Relaxed structures: P4/nmm LaCuOS(001) on P42/mnm GeO2(100)

3 cells of LaCuOS(001) on 4 of GeO2(100), with [110] along [001]; the film is strained by +4.6% and +2.6% in the plane and −4.4% along its normal. The learned potential PET-MAD placed the film on the substrate, for up to three pairs of terminations. DFT then relaxed up to 6 Å on each side of the interface, with the rest of the substrate held and the rest of the film rigid, and the same atoms of each slab alone.

The interface (18 Cu, 32 Ge, 18 La, 82 O and 18 S atoms), relaxed in r2SCAN+rVV10:
168
Lattice="-5.7505 0 0 -2.8753 -8.7991 0 0 0 56" pbc="T T F"
O -5.751 -7.196 6.624
O -2.876 -7.196 6.624
O -5.751 -2.797 6.624
O -2.876 -2.797 6.624
Ge -7.189 -6.675 7.596
Ge -4.314 -6.675 7.596
Ge -4.314 -2.275 7.596
Ge -1.438 -2.275 7.596
O -5.75 -5.596 8.367
O -2.875 -5.596 8.367
O -5.75 -1.196 8.367
O -2.875 -1.196 8.367
O -7.188 -7.876 8.981
O -4.313 -7.876 8.981
O -4.313 -3.476 8.981
O -1.438 -3.476 8.981
Ge -5.75 -8.797 9.795
Ge -2.875 -8.797 9.795
Ge -5.75 -4.397 9.795
Ge -2.875 -4.397 9.795
O -7.188 -5.254 10.639
O -4.312 -5.254 10.639
O -4.312 -0.855 10.639
O -1.437 -0.855 10.639
O -5.751 -7.454 11.146
O -2.875 -7.454 11.146
O -5.751 -3.055 11.146
O -2.875 -3.055 11.146
Ge -7.188 -6.599 11.997
Ge -4.313 -6.599 11.997
Ge -4.313 -2.2 11.997
Ge -1.438 -2.2 11.997
O -5.75 -5.744 12.853
O -2.875 -5.744 12.853
O -5.75 -1.344 12.853
O -2.875 -1.344 12.853
O -7.188 -7.943 13.341
O -4.313 -7.943 13.341
O -4.313 -3.544 13.341
O -1.438 -3.544 13.341
Ge -5.75 -4.4 14.197
Ge -2.875 -4.4 14.197
Ge -2.875 0 14.197
Ge 0 0 14.197
O -7.188 -5.255 15.053
O -4.313 -5.255 15.053
O -4.313 -0.856 15.053
O -1.438 -0.856 15.053
O -5.75 -7.455 15.541
O -2.875 -7.455 15.541
O -5.75 -3.055 15.541
O -2.875 -3.055 15.541
Ge -7.188 -6.599 16.397
Ge -4.313 -6.599 16.397
Ge -4.313 -2.2 16.397
Ge -1.438 -2.2 16.397
O -5.75 -5.744 17.253
O -2.875 -5.744 17.253
O -5.75 -1.344 17.253
O -2.875 -1.344 17.253
O -7.188 -7.943 17.741
O -4.313 -7.943 17.741
O -4.313 -3.544 17.741
O -1.438 -3.544 17.741
Ge -5.75 -4.4 18.597
Ge -2.875 -4.4 18.597
Ge -2.875 0 18.597
Ge 0 0 18.597
O -7.189 -5.259 19.446
O -4.314 -5.256 19.449
O -4.312 -0.856 19.453
O -1.439 -0.856 19.454
O -5.747 -7.464 19.966
O -2.881 -7.467 19.967
O -5.75 -3.061 19.968
O -2.875 -3.06 19.969
Ge -7.187 -6.596 20.792
Ge -4.317 -6.592 20.798
Ge -4.311 -2.195 20.803
Ge -1.437 -2.188 20.799
O -5.752 -5.676 21.619
O -2.881 -5.682 21.607
O -5.743 -1.278 21.628
O -2.88 -1.275 21.64
O -7.185 -7.804 22.219
O -1.442 -3.389 22.229
O -4.314 -7.794 22.268
O -4.311 -3.396 22.254
Ge -5.776 -4.457 22.996
Ge -2.87 -4.477 22.972
Ge -2.87 -0.064 23.014
Ge -5.747 -0.048 22.982
O -4.32 -5.05 23.945
O -7.206 -5.039 23.944
O -1.413 -0.682 23.968
O -4.327 -0.535 24.029
Cu -1.319 -1.853 25.768
Cu -7.216 -8.047 25.914
Cu -4.297 -5.017 25.986
S -5.727 -3.411 26.617
S -2.858 -6.539 26.724
S -2.82 -0.573 26.852
La -5.734 -6.467 28.387
La -2.843 -3.477 28.363
La -5.737 -0.568 28.425
O -7.169 -7.901 29.633
O -7.163 -4.964 29.59
O -4.288 -4.964 29.567
O -4.289 -2.048 29.631
O -1.416 -2.046 29.621
O -4.297 -7.898 29.658
La -2.856 -6.415 30.784
La -5.723 -3.519 30.784
La -2.858 -0.576 30.808
S -5.729 -6.437 32.428
S -2.854 -3.504 32.428
S -5.729 -0.571 32.428
Cu -7.168 -7.901 33.695
Cu -4.293 -7.9 33.694
Cu -7.168 -4.967 33.694
Cu -4.293 -4.968 33.695
Cu -4.293 -2.034 33.694
Cu -1.417 -2.035 33.695
S -2.854 -6.436 34.961
S -5.729 -3.503 34.961
S -2.854 -0.57 34.961
La -5.731 -6.435 36.543
La -2.856 -3.502 36.543
La -5.731 -0.569 36.543
O -7.17 -7.902 37.742
O -4.294 -7.901 37.741
O -7.169 -4.968 37.741
O -4.295 -4.969 37.742
O -4.294 -2.035 37.741
O -1.419 -2.036 37.742
La -2.855 -6.433 38.94
La -5.73 -3.5 38.94
La -2.855 -0.567 38.94
S -5.729 -6.437 40.522
S -2.854 -3.504 40.522
S -5.729 -0.571 40.522
Cu -7.168 -7.901 41.789
Cu -4.293 -7.9 41.788
Cu -7.168 -4.967 41.788
Cu -4.293 -4.968 41.789
Cu -4.293 -2.034 41.788
Cu -1.417 -2.035 41.789
S -2.854 -6.436 43.055
S -5.729 -3.503 43.055
S -2.854 -0.57 43.055
La -5.731 -6.434 44.606
La -2.855 -3.501 44.606
La -5.731 -0.568 44.606
O -7.169 -7.9 45.795
O -4.292 -7.901 45.818
O -7.167 -4.968 45.818
O -4.294 -4.967 45.795
O -4.292 -2.035 45.818
O -1.419 -2.034 45.795
La -2.854 -6.431 46.986
La -5.73 -3.498 46.986
La -2.854 -0.565 46.986
S -5.724 -6.452 48.726
S -2.849 -3.519 48.726
S -5.724 -0.586 48.726
Cu -4.284 -7.917 49.428
Cu -7.159 -4.984 49.428
Cu -4.284 -2.051 49.428

The strained slab of P4/nmm LaCuOS(001) alone (18 Cu, 18 La, 18 O and 18 S atoms), relaxed in r2SCAN+rVV10:
72
Lattice="-5.7505 0 0 -2.8753 -8.7991 0 0 0 38.4" pbc="T T F"
Cu -7.144 -7.921 7.473
Cu -4.268 -4.987 7.473
Cu -1.393 -2.054 7.473
S -2.834 -6.455 8.162
S -5.708 -3.521 8.162
S -2.833 -0.589 8.163
La -5.735 -6.422 9.907
La -2.861 -3.488 9.907
La -5.736 -0.555 9.908
O -7.17 -7.892 11.097
O -4.295 -7.891 11.116
O -7.17 -4.958 11.116
O -4.295 -4.959 11.097
O -4.295 -2.025 11.116
O -1.42 -2.026 11.097
La -2.858 -6.423 12.304
La -5.733 -3.492 12.304
La -2.858 -0.558 12.305
S -5.732 -6.426 13.887
S -2.857 -3.493 13.887
S -5.732 -0.56 13.887
Cu -7.171 -7.891 15.154
Cu -4.296 -7.89 15.153
Cu -7.171 -4.957 15.153
Cu -4.295 -4.958 15.154
Cu -4.296 -2.024 15.153
Cu -1.42 -2.025 15.154
S -2.857 -6.426 16.42
S -5.732 -3.493 16.42
S -2.857 -0.56 16.42
La -5.734 -6.424 18.003
La -2.859 -3.491 18.003
La -5.734 -0.558 18.003
O -7.173 -7.891 19.202
O -4.297 -7.891 19.201
O -7.172 -4.958 19.201
O -4.298 -4.958 19.202
O -4.297 -2.025 19.201
O -1.422 -2.025 19.202
La -2.858 -6.423 20.399
La -5.733 -3.489 20.399
La -2.858 -0.556 20.399
S -5.732 -6.426 21.982
S -2.857 -3.493 21.982
S -5.732 -0.56 21.982
Cu -7.171 -7.891 23.249
Cu -4.296 -7.89 23.248
Cu -7.171 -4.957 23.248
Cu -4.295 -4.958 23.249
Cu -4.296 -2.024 23.248
Cu -1.42 -2.025 23.249
S -2.857 -6.426 24.515
S -5.732 -3.493 24.515
S -2.857 -0.56 24.515
La -5.734 -6.424 26.066
La -2.858 -3.491 26.066
La -5.734 -0.558 26.066
O -7.172 -7.89 27.255
O -4.295 -7.891 27.278
O -7.17 -4.958 27.278
O -4.297 -4.957 27.255
O -4.295 -2.025 27.278
O -1.422 -2.024 27.255
La -2.857 -6.421 28.446
La -5.733 -3.488 28.446
La -2.857 -0.555 28.446
S -5.727 -6.442 30.186
S -2.852 -3.509 30.186
S -5.727 -0.576 30.186
Cu -4.287 -7.906 30.887
Cu -7.162 -4.973 30.887
Cu -4.287 -2.04 30.887
